Relaxed point defects in Fe2C7O7S2 (Pnma)

Each is one defect in a periodic cell, named by the atoms that it adds and removes. Nearby atoms may have rearranged, and its site needn't be the most stable one. Unless it was free, the lattice is the bulk crystal's, which may come from another functional.

One Fe vacancy (C56Fe15O56S16), relaxed in r2SCAN+rVV10:
143
Lattice="0 0 13.02 -13.6442 0 13.02 0 -12.5196 -6.51" pbc="T T T"
C -0.092 -4.783 -2.208
O -3.062 -11.91 -1.743
S -4.507 -9.43 0.002
C -0.891 -4.62 0.153
O -1.805 -9.391 0.365
C -2.897 -9.41 0.825
C -6.747 -11.065 1.071
O -0.531 -1.381 1.119
O -0.372 -4.793 1.159
O -3.707 -5.657 1.55
C -4.342 -12.192 1.625
C -4.299 -6.636 1.59
Fe -5.189 -10.643 1.789
Fe -5.17 -8.168 1.767
S -3.45 -9.413 2.561
O -0.897 -11.305 2.677
O -0.942 -7.458 2.707
S -2.363 -3.197 3.27
C -5.877 -10.874 3.392
C -5.866 -7.875 3.36
O -5.06 -3.234 3.669
C -3.963 -3.203 4.115
C -0.126 -1.528 4.24
C -0.12 -4.834 4.313
O -6.359 -11.035 4.418
O -6.347 -7.661 4.377
O -9.511 -11.641 4.546
O -3.143 -11.938 4.743
C -2.506 -0.391 4.823
O -3.108 -6.937 4.863
C -2.526 -5.951 4.901
Fe -1.666 -1.935 5.016
Fe -1.663 -4.409 5.056
C -6.975 -4.816 5.546
O -0.023 -11.184 5.652
S -3.384 -3.16 5.844
O -5.871 -1.22 5.913
O -5.965 -5.086 6.01
S -4.495 -9.474 6.582
C -0.936 -4.656 6.638
C -0.961 -1.626 6.601
O -7.717 -11.408 7.004
O -1.828 -9.192 7.033
O -7.729 -7.547 7.045
S -10.378 -9.455 7.328
C -6.749 -11.109 7.529
C -2.926 -9.359 7.458
C -6.733 -7.817 7.536
O -0.408 -4.845 7.639
O -0.476 -1.399 7.613
Fe -12.282 -8.374 8.124
O -3.789 -5.674 8.106
O -3.767 -0.662 8.098
C -4.389 -12.231 8.185
C -11.235 -6.885 8.156
C -4.36 -6.665 8.16
O -10.536 -5.991 8.197
Fe -5.233 -10.685 8.345
Fe -5.21 -8.213 8.338
C -12.961 -10.041 8.391
O -7.075 -1.589 8.546
O -13.361 -11.077 8.625
O -7.332 -5.02 8.739
C -0.078 -7.644 8.885
C -9.821 -9.575 9.005
S -3.505 -9.473 9.175
O -1.058 -7.231 9.288
O -8.76 -10.006 9.381
C -7.61 -1.689 9.555
C -7.801 -4.711 9.738
S -2.363 -3.217 9.79
C -5.967 -10.956 9.928
C -5.963 -7.917 9.901
S -11.092 -8.926 10.046
O -5.054 -3.27 10.195
O -12.731 -5.047 10.331
S -10.141 -3.007 10.379
C -3.957 -3.233 10.641
C -0.159 -1.548 10.725
O -6.45 -11.153 10.947
O -6.492 -7.69 10.892
Fe -8.372 -1.805 11.134
C -9.091 -0.18 11.145
Fe -8.479 -4.259 11.299
C -2.557 -0.401 11.318
O -3.073 -6.921 11.462
C -2.483 -5.94 11.473
Fe -1.685 -1.929 11.525
O -9.912 -11.934 11.631
Fe -1.629 -4.391 11.589
C -9.423 -5.71 11.66
O -13.242 -11.088 11.85
O -13.318 -7.619 11.919
O -10.087 -6.612 11.886
C -6.84 -1.429 11.919
C -6.959 -4.691 12.084
C -10.745 -2.99 12.097
S -3.375 -3.174 12.368
O -5.831 -1.179 12.401
O -5.961 -5.004 12.548
O -11.843 -3.095 12.531
C -12.733 -10.872 12.852
C -12.783 -7.825 12.912
S -9.163 -2.874 12.969
C -0.992 -1.602 13.116
S -10.31 -9.324 13.648
O -7.708 -7.436 13.565
O -7.775 -11.359 13.683
C -6.705 -7.733 14.026
C -10.819 -0.345 14.15
Fe -12.018 -10.582 14.444
Fe -12.042 -8.11 14.482
C -11.149 -12.118 14.615
C -11.202 -6.56 14.686
O -3.809 -0.698 14.653
O -10.638 -5.567 14.763
C -13.543 -11.013 15.214
O -7.35 -4.872 15.183
O -7.254 -1.425 15.212
O -10.358 -0.203 15.169
C -13.575 -7.725 15.26
C -9.722 -9.292 15.371
O -8.626 -9.218 15.815
S -11.32 -9.361 16.222
C -7.822 -4.678 16.208
C -7.755 -1.631 16.222
O -12.764 -1.25 16.795
O -12.742 -5.128 16.91
S -10.206 -3.122 17.001
Fe -8.513 -4.398 17.804
Fe -8.459 -1.925 17.809
C -9.402 -5.923 17.99
C -9.315 -0.381 18.033
O -10.014 -6.889 18.054
C -12.581 -11.339 18.403
O -13.28 -7.861 18.445
C -6.902 -1.516 18.532
C -10.785 -3.129 18.728
O -11.884 -3.131 19.172
C -12.896 -8.089 19.491
S -9.186 -3.152 19.576
O -10.569 -0.584 21.176
O -12.806 -1.296 23.244

One O vacancy (C56Fe16O55S16), relaxed in r2SCAN+rVV10:
143
Lattice="0 0 13.02 -13.6442 0 13.02 0 -12.5196 -6.51" pbc="T T T"
O -0.778 -11.256 -3.706
C -0.099 -4.769 -2.236
O -3.084 -11.887 -1.698
S -4.479 -9.369 -0.015
C -0.913 -4.615 0.117
C -0.944 -1.576 0.12
O -1.775 -9.413 0.361
C -2.87 -9.39 0.816
C -6.706 -11.035 1.009
O -0.407 -4.806 1.126
O -0.45 -1.351 1.129
C -4.301 -12.163 1.569
C -4.309 -6.605 1.601
O -3.731 -5.618 1.559
Fe -5.157 -10.622 1.75
Fe -5.164 -8.149 1.771
S -3.433 -9.385 2.55
O -0.91 -7.441 2.643
O -0.881 -11.295 2.731
C -5.85 -10.912 3.342
S -2.343 -3.126 3.266
C -5.862 -7.881 3.367
O -5.042 -3.115 3.656
C -3.946 -3.121 4.107
C -0.112 -4.777 4.274
C -0.102 -1.494 4.276
O -6.335 -11.126 4.357
O -6.353 -7.683 4.383
O -3.095 -11.876 4.806
O -3.075 -6.9 4.809
O -9.913 -11.903 4.896
C -2.504 -5.908 4.858
C -2.501 -0.351 4.859
Fe -1.651 -4.365 5.035
Fe -1.645 -1.893 5.037
C -6.918 -4.773 5.493
S -3.372 -3.125 5.837
O -5.907 -5.057 5.947
O -5.924 -1.17 5.912
C -12.645 -10.927 6.447
S -4.477 -9.38 6.55
C -0.942 -4.642 6.624
C -0.934 -1.605 6.624
O -7.702 -11.307 6.912
O -1.789 -9.479 7.003
S -10.297 -9.352 7.143
O -7.741 -7.47 7.063
C -6.733 -11.033 7.449
C -2.895 -9.43 7.428
C -6.731 -7.741 7.527
O -0.446 -4.844 7.636
O -0.434 -1.392 7.632
Fe -11.885 -10.683 8.015
Fe -11.993 -8.137 7.954
O -3.724 -0.632 8.037
C -4.383 -12.17 8.147
C -11.131 -6.614 8.125
C -4.332 -6.616 8.145
O -3.746 -5.634 8.098
C -11.068 -12.255 8.161
O -10.529 -5.641 8.196
Fe -5.231 -10.622 8.294
Fe -5.204 -8.152 8.313
O -7.245 -4.868 8.639
O -7.224 -1.426 8.633
C -9.915 -10.075 8.722
C -13.41 -11.04 8.829
S -3.507 -9.409 9.144
O -0.899 -7.46 9.219
C -7.748 -4.661 9.647
C -7.734 -1.629 9.639
S -11.201 -9.323 9.676
S -2.336 -3.116 9.783
C -6.004 -10.885 9.855
C -5.943 -7.872 9.885
O -5.033 -3.145 10.175
O -12.734 -5.055 10.326
S -10.181 -3.14 10.424
C -3.937 -3.131 10.625
C -0.106 -1.468 10.791
O -6.535 -11.067 10.854
O -6.472 -7.676 10.884
Fe -8.46 -4.374 11.233
Fe -8.457 -1.903 11.222
O -3.075 -6.878 11.337
C -9.325 -5.908 11.425
C -2.492 -5.893 11.382
C -9.322 -0.363 11.378
C -2.512 -0.34 11.369
O -9.913 -6.889 11.49
O -9.985 -11.92 11.555
Fe -1.635 -4.351 11.551
Fe -1.647 -1.877 11.553
O -13.166 -11.146 11.941
O -13.141 -7.715 11.858
C -6.922 -4.786 11.997
C -6.923 -1.488 11.993
C -10.755 -3.123 12.154
S -3.362 -3.123 12.356
O -5.91 -5.067 12.452
O -5.914 -1.212 12.457
O -11.851 -3.105 12.604
C -12.669 -7.894 12.886
C -12.674 -10.92 12.95
S -9.153 -3.133 12.995
O -7.726 -11.318 13.596
O -7.729 -7.443 13.611
S -10.252 -9.381 13.722
C -6.711 -7.73 14.049
Fe -11.972 -10.613 14.535
Fe -11.984 -8.141 14.491
O -3.802 -0.637 14.627
C -11.112 -12.151 14.72
C -11.137 -6.594 14.656
O -10.563 -5.604 14.699
O -10.532 -0.744 14.706
C -13.535 -7.725 15.227
O -7.242 -4.815 15.153
O -7.309 -1.346 15.152
C -13.512 -11.02 15.297
C -9.686 -9.372 15.454
O -8.591 -9.393 15.908
C -7.744 -4.622 16.165
C -7.799 -1.57 16.162
S -11.292 -9.342 16.287
O -12.744 -5.058 16.839
O -12.731 -1.227 16.841
S -10.196 -3.143 16.959
Fe -8.459 -4.361 17.754
Fe -8.487 -1.886 17.754
C -9.309 -5.905 17.927
O -9.889 -6.892 17.976
C -9.375 -0.362 17.968
O -13.269 -7.642 18.394
O -13.154 -11.098 18.457
C -6.942 -1.46 18.496
C -10.764 -3.146 18.691
O -11.859 -3.151 19.144
C -12.744 -7.835 19.393
S -9.159 -3.132 19.526
O -10.532 -0.618 21.27
C -13.533 -7.722 21.772
O -12.738 -1.193 23.355
